Relaxed structures from a DFT study of Ti(CH3)2Cl2 adsorbed on Al-terminated γ-TiAl(110)

They can include metastable forms and reference structures, such as a clean host or a free molecule. Learned potentials proposed many of the starting structures, and made any amorphous part.

A slab (Al48C2Cl2H6Ti37), relaxed in rev-vdW-DF2 with the first 48 atoms held:
95
Lattice="12.1905 0 0 -4.0635 11.2331 0 0 0 25" pbc="T T F"
Al 0 1.404 6
Al 4.064 1.404 6
Al 8.127 1.404 6
Al 0 4.212 6
Al 4.064 4.212 6
Al 8.127 4.212 6
Al 0 7.021 6
Al 4.064 7.021 6
Al 8.127 7.021 6
Al 0 9.829 6
Al 4.064 9.829 6
Al 8.127 9.829 6
Ti 2.032 0 7.404
Ti 6.095 0 7.404
Ti 10.159 0 7.404
Ti 2.032 2.808 7.404
Ti 6.095 2.808 7.404
Ti 10.159 2.808 7.404
Ti -2.032 5.617 7.404
Ti 2.032 5.617 7.404
Ti 6.095 5.617 7.404
Ti -2.032 8.425 7.404
Ti 2.032 8.425 7.404
Ti 6.095 8.425 7.404
Al 0 1.404 8.808
Al 4.064 1.404 8.808
Al 8.127 1.404 8.808
Al 0 4.212 8.808
Al 4.064 4.212 8.808
Al 8.127 4.212 8.808
Al 0 7.021 8.808
Al 4.064 7.021 8.808
Al 8.127 7.021 8.808
Al 0 9.829 8.808
Al 4.064 9.829 8.808
Al 8.127 9.829 8.808
Ti 2.032 0 10.212
Ti 6.095 0 10.212
Ti 10.159 0 10.212
Ti 2.032 2.808 10.212
Ti 6.095 2.808 10.212
Ti 10.159 2.808 10.212
Ti -2.032 5.617 10.212
Ti 2.032 5.617 10.212
Ti 6.095 5.617 10.212
Ti -2.032 8.425 10.212
Ti 2.032 8.425 10.212
Ti 6.095 8.425 10.212
Al 0 1.393 11.637
Al 4.066 1.4 11.62
Al 8.127 1.408 11.62
Al 0.003 4.211 11.62
Al 4.06 4.213 11.619
Al 8.128 4.224 11.637
Al 0.007 7.034 11.642
Al 4.059 7.028 11.641
Al 8.126 7.013 11.64
Al 0.007 9.816 11.643
Al 4.06 9.821 11.64
Al 8.125 9.836 11.64
Ti 2.026 2.8 13.026
Ti 6.096 2.812 13.022
Ti 10.165 2.814 13.029
Ti 2.03 5.631 13.034
Ti 2.041 11.219 13.034
Ti -1.986 5.636 13.067
Ti 6.053 5.632 13.064
Ti -2.073 8.425 13.063
Ti 6.124 8.425 13.051
Ti -1.994 11.211 13.068
Ti 6.052 11.22 13.064
Ti 2.05 8.425 13.155
Al -0.002 1.385 14.346
Al 4.069 1.418 14.327
Al 8.13 1.442 14.322
Al 0.006 4.187 14.335
Al 4.062 4.187 14.318
Al 8.127 4.233 14.343
Al 8.119 7.01 14.388
Al 8.116 9.838 14.389
Al -0.029 7.018 14.492
Al 4.079 7 14.528
Al -0.029 9.834 14.491
Al 4.082 9.849 14.528
Ti 2.174 8.426 15.866
C 3.771 6.911 16.659
C 3.77 9.943 16.659
H 3.514 5.847 16.77
Cl 0.579 6.777 16.765
Cl 0.579 10.073 16.766
H 3.509 11.005 16.769
H 4.847 7.042 16.866
H 4.847 9.816 16.865
H 3.268 7.405 17.518
H 3.271 9.446 17.517

A slab (Al48C2Cl2H6Ti37), relaxed in rev-vdW-DF2 with the first 48 atoms held:
95
Lattice="12.1905 0 0 -4.0635 11.2331 0 0 0 25" pbc="T T F"
Al 0 1.404 6
Al 4.064 1.404 6
Al 8.127 1.404 6
Al 0 4.212 6
Al 4.064 4.212 6
Al 8.127 4.212 6
Al 0 7.021 6
Al 4.064 7.021 6
Al 8.127 7.021 6
Al 0 9.829 6
Al 4.064 9.829 6
Al 8.127 9.829 6
Ti 2.032 0 7.404
Ti 6.095 0 7.404
Ti 10.159 0 7.404
Ti 2.032 2.808 7.404
Ti 6.095 2.808 7.404
Ti 10.159 2.808 7.404
Ti -2.032 5.617 7.404
Ti 2.032 5.617 7.404
Ti 6.095 5.617 7.404
Ti -2.032 8.425 7.404
Ti 2.032 8.425 7.404
Ti 6.095 8.425 7.404
Al 0 1.404 8.808
Al 4.064 1.404 8.808
Al 8.127 1.404 8.808
Al 0 4.212 8.808
Al 4.064 4.212 8.808
Al 8.127 4.212 8.808
Al 0 7.021 8.808
Al 4.064 7.021 8.808
Al 8.127 7.021 8.808
Al 0 9.829 8.808
Al 4.064 9.829 8.808
Al 8.127 9.829 8.808
Ti 2.032 0 10.212
Ti 6.095 0 10.212
Ti 10.159 0 10.212
Ti 2.032 2.808 10.212
Ti 6.095 2.808 10.212
Ti 10.159 2.808 10.212
Ti -2.032 5.617 10.212
Ti 2.032 5.617 10.212
Ti 6.095 5.617 10.212
Ti -2.032 8.425 10.212
Ti 2.032 8.425 10.212
Ti 6.095 8.425 10.212
Al -0.001 1.404 11.636
Al 4.068 1.395 11.637
Al 8.124 1.395 11.635
Al -0.002 4.203 11.633
Al 4.067 4.207 11.622
Al 8.126 4.215 11.622
Al 0.002 7.019 11.619
Al 4.061 7.021 11.618
Al 8.127 7.035 11.641
Al 0.01 9.84 11.646
Al 4.054 9.839 11.646
Al 8.127 9.816 11.644
Ti 6.105 2.792 13.045
Ti 2.03 5.604 13.022
Ti 6.1 5.618 13.027
Ti 10.155 5.62 13.028
Ti 2.03 8.431 13.027
Ti 2.054 2.788 13.054
Ti 10.128 2.793 13.052
Ti -1.971 8.443 13.079
Ti 6.036 8.443 13.078
Ti -2.065 11.223 13.057
Ti 6.127 11.223 13.056
Ti 6.098 0.01 13.153
Al -0.004 4.192 14.343
Al 4.066 4.221 14.327
Al 8.129 4.24 14.336
Al 0.005 6.983 14.325
Al 4.058 6.99 14.321
Al 8.127 7.043 14.346
Al -0.004 1.405 14.388
Al 8.126 9.812 14.389
Al 4.013 1.421 14.481
Al 8.181 1.421 14.483
Al 0.017 9.821 14.536
Al 4.048 9.818 14.538
Ti 2.034 11.155 15.866
C 0.5 9.605 16.644
C 3.569 9.608 16.649
H 0.886 8.58 16.744
Cl 4.421 1.501 16.789
Cl 7.773 1.503 16.79
H 3.183 8.584 16.754
H -0.592 9.579 16.819
H 4.662 9.583 16.82
H 0.861 10.185 17.521
H 3.211 10.191 17.525
